Relaxed structures: Fm-3m Ar(111) on R-3c Al2O3(0001)

7 cells of Ar(111) on 4 of Al2O3(0001), with [3-1-2] along [1-210]; the film is strained by −1.9% and −1.9% in the plane and +1.8% along its normal. The learned potential PET-MAD placed the film on the substrate, for up to three pairs of terminations. DFT then relaxed up to 6 Å on each side of the interface, with the rest of the substrate held and the rest of the film rigid, and the same atoms of each slab alone.

The interface (Al64Ar49O96), relaxed in r2SCAN+rVV10:
209
Lattice="9.4981 0 0 -4.7491 8.2256 0 0 0 50.4" pbc="T T F"
Al 0.001 2.742 6.619
Al 4.75 2.742 6.619
Al -2.374 6.855 6.619
Al 2.375 6.855 6.619
O 3.249 0.062 6.811
O 7.999 0.062 6.811
O 0.804 1.268 6.812
O 5.553 1.268 6.812
O 3.071 2.781 6.811
O 7.82 2.781 6.811
O 0.875 4.175 6.811
O 5.624 4.175 6.811
O -1.571 5.381 6.812
O 3.178 5.381 6.812
O 0.697 6.894 6.811
O 5.446 6.894 6.811
Al 2.375 1.37 7.694
Al 7.124 1.37 7.694
Al 0 5.483 7.694
Al 4.749 5.483 7.694
Al 0 0 7.957
Al 4.749 0 7.957
Al -2.374 4.112 7.957
Al 2.375 4.112 7.957
O 1.637 0.089 8.958
O 6.386 0.089 8.958
O 3.853 1.371 8.959
O 8.602 1.371 8.959
O 1.634 2.649 8.958
O 6.383 2.649 8.958
O -0.737 4.202 8.958
O 4.012 4.202 8.958
O 1.478 5.484 8.959
O 6.227 5.484 8.959
O -0.74 6.762 8.958
O 4.009 6.762 8.958
Al 0 2.741 9.833
Al 4.749 2.741 9.833
Al -2.375 6.854 9.833
Al 2.375 6.854 9.833
Al 2.374 1.371 10.29
Al 7.123 1.371 10.29
Al 0 5.484 10.29
Al 4.749 5.484 10.29
O 0.727 1.482 11.135
O 5.476 1.482 11.135
O -1.454 2.742 11.135
O 3.295 2.742 11.135
O 0.727 4.001 11.135
O 5.476 4.001 11.135
O -1.647 5.595 11.135
O 3.102 5.595 11.135
O -3.829 6.855 11.135
O 0.92 6.855 11.135
O -1.647 8.114 11.135
O 3.102 8.114 11.135
Al 0 0 11.973
Al 4.749 0 11.973
Al -2.375 4.113 11.973
Al 2.375 4.113 11.973
Al 0 2.742 12.456
Al 4.749 2.742 12.456
Al -2.375 6.855 12.456
Al 2.374 6.855 12.456
O 1.454 0 13.294
O 6.203 0 13.294
O -0.727 1.26 13.294
O 4.022 1.26 13.294
O 1.647 2.853 13.294
O 6.396 2.853 13.294
O -0.92 4.113 13.294
O 3.829 4.113 13.294
O -3.102 5.372 13.294
O 1.647 5.372 13.294
O -0.727 6.966 13.294
O 4.022 6.966 13.294
Al 2.374 1.371 14.132
Al 7.124 1.371 14.132
Al 0 5.484 14.132
Al 4.749 5.484 14.132
Al 0 0 14.615
Al 4.749 0 14.615
Al -2.375 4.113 14.615
Al 2.375 4.113 14.615
O 3.102 0.111 15.453
O 7.851 0.111 15.453
O 0.92 1.371 15.453
O 5.669 1.371 15.453
O 3.102 2.631 15.453
O 7.851 2.631 15.453
O 0.727 4.224 15.453
O 5.476 4.224 15.453
O -1.454 5.484 15.453
O 3.295 5.484 15.453
O 0.727 6.743 15.453
O 5.476 6.743 15.453
Al 0 2.742 16.291
Al 4.749 2.742 16.291
Al -2.375 6.855 16.291
Al 2.374 6.855 16.291
Al 2.374 1.371 16.773
Al 7.124 1.371 16.773
Al 0 5.484 16.773
Al 4.749 5.484 16.773
O -0.727 1.482 17.611
O 4.022 1.482 17.611
O 1.454 2.742 17.611
O 6.203 2.742 17.611
O -0.727 4.001 17.611
O 4.022 4.001 17.611
O -3.102 5.595 17.611
O 1.647 5.595 17.611
O -0.92 6.855 17.611
O 3.829 6.855 17.611
O -3.102 8.114 17.611
O 1.647 8.114 17.611
Al 0.001 0 18.462
Al 4.749 0.001 18.462
Al -2.375 4.113 18.457
Al 2.374 4.112 18.462
Al 0.001 2.742 18.916
Al 4.749 2.741 18.917
Al -2.375 6.855 18.914
Al 2.375 6.854 18.914
O 3.272 0 19.794
O 0.738 1.28 19.793
O 5.486 1.277 19.791
O -1.636 2.833 19.785
O 3.112 2.834 19.793
O 0.9 4.112 19.791
O 5.647 4.113 19.784
O -1.636 5.393 19.785
O 3.112 5.393 19.795
O -4.01 6.949 19.791
O 0.742 6.947 19.794
O 3.271 8.224 19.795
Al 2.375 1.373 20.8
Al 7.124 1.373 20.795
Al 0 5.484 20.793
Al 4.75 5.481 20.794
Al -2.374 4.112 21.049
Al 0.001 0.001 21.063
Al 4.749 0.002 21.063
Al 2.376 4.111 21.064
O 1.569 0.102 21.944
O 6.318 0.105 21.946
O 3.877 1.31 21.946
O 8.626 1.312 21.942
O 1.677 2.704 21.948
O 6.431 2.704 21.93
O -0.806 4.218 21.926
O 3.948 4.21 21.942
O 1.501 5.42 21.943
O 6.25 5.416 21.928
O -0.699 6.815 21.937
O 4.056 6.813 21.942
Al -0.002 2.747 22.121
Al 4.756 2.74 22.134
Al -2.378 6.851 22.1
Al 2.375 6.855 22.097
Ar 8.268 0.049 25.025
Ar 5.485 2.444 24.988
Ar -0.504 3.495 25.028
Ar 2.199 1.249 25.051
Ar 2.859 4.789 25.063
Ar -3.193 6.019 25.075
Ar 0.191 7.113 25.085
Ar 3.528 0.005 28.207
Ar 6.915 1.19 28.165
Ar 0.822 2.36 28.202
Ar 4.213 3.532 28.196
Ar -1.885 4.707 28.169
Ar 1.503 5.885 28.223
Ar 4.884 7.062 28.194
Ar 1.506 0.384 31.211
Ar 4.898 1.559 31.211
Ar -1.208 2.734 31.211
Ar 2.185 3.909 31.211
Ar 5.577 5.085 31.211
Ar -0.529 6.26 31.211
Ar 2.863 7.435 31.211
Ar 8.969 0.776 34.254
Ar 2.863 1.951 34.254
Ar 6.255 3.126 34.254
Ar 0.149 4.301 34.254
Ar 3.542 5.476 34.254
Ar -2.564 6.651 34.254
Ar 0.828 7.827 34.254
Ar 6.934 1.168 37.298
Ar 0.828 2.343 37.298
Ar 4.22 3.518 37.298
Ar -1.886 4.693 37.298
Ar 1.506 5.868 37.298
Ar 4.898 7.043 37.298
Ar -1.208 8.218 37.298
Ar 1.516 0.334 40.47
Ar 4.908 1.509 40.47
Ar -1.198 2.684 40.47
Ar 2.194 3.859 40.47
Ar 5.586 5.035 40.47
Ar -0.52 6.21 40.47
Ar 2.872 7.385 40.47
Ar 8.973 0.736 43.6
Ar 2.867 1.911 43.6
Ar 6.259 3.087 43.6
Ar 0.153 4.262 43.6
Ar 3.545 5.437 43.6
Ar -2.561 6.612 43.6
Ar 0.831 7.787 43.6

The strained slab of Fm-3m Ar(111) alone (Ar49), relaxed in r2SCAN+rVV10:
49
Lattice="9.4981 0 0 -4.7491 8.2256 0 0 0 32" pbc="T T F"
Ar 8.834 0.405 6.649
Ar 0.01 3.937 6.642
Ar 2.719 1.581 6.662
Ar 6.115 2.756 6.659
Ar 3.397 5.106 6.651
Ar -2.701 6.277 6.655
Ar 0.693 7.458 6.651
Ar 6.784 0.789 9.795
Ar 0.678 1.964 9.779
Ar 4.076 3.141 9.777
Ar -2.029 4.321 9.789
Ar 1.364 5.492 9.792
Ar 4.757 6.68 9.78
Ar -1.347 7.843 9.781
Ar 1.605 0.202 12.968
Ar 4.997 1.377 12.968
Ar -1.108 2.552 12.968
Ar 2.284 3.727 12.968
Ar 5.676 4.902 12.968
Ar -0.43 6.077 12.968
Ar 2.962 7.252 12.968
Ar 9.068 0.593 16.012
Ar 2.962 1.768 16.012
Ar 6.354 2.943 16.012
Ar 0.249 4.119 16.012
Ar 3.641 5.294 16.012
Ar -2.465 6.469 16.012
Ar 0.927 7.644 16.012
Ar 7.033 0.985 19.055
Ar 0.927 2.16 19.055
Ar 4.319 3.335 19.055
Ar -1.787 4.51 19.055
Ar 1.605 5.685 19.055
Ar 4.997 6.86 19.055
Ar -1.108 8.036 19.055
Ar 1.615 0.152 22.228
Ar 5.007 1.327 22.228
Ar -1.099 2.502 22.228
Ar 2.293 3.677 22.228
Ar 5.685 4.852 22.228
Ar -0.421 6.027 22.228
Ar 2.972 7.202 22.228
Ar 9.072 0.554 25.358
Ar 2.966 1.729 25.358
Ar 6.358 2.904 25.358
Ar 0.252 4.079 25.358
Ar 3.644 5.254 25.358
Ar -2.462 6.429 25.358
Ar 0.93 7.604 25.358
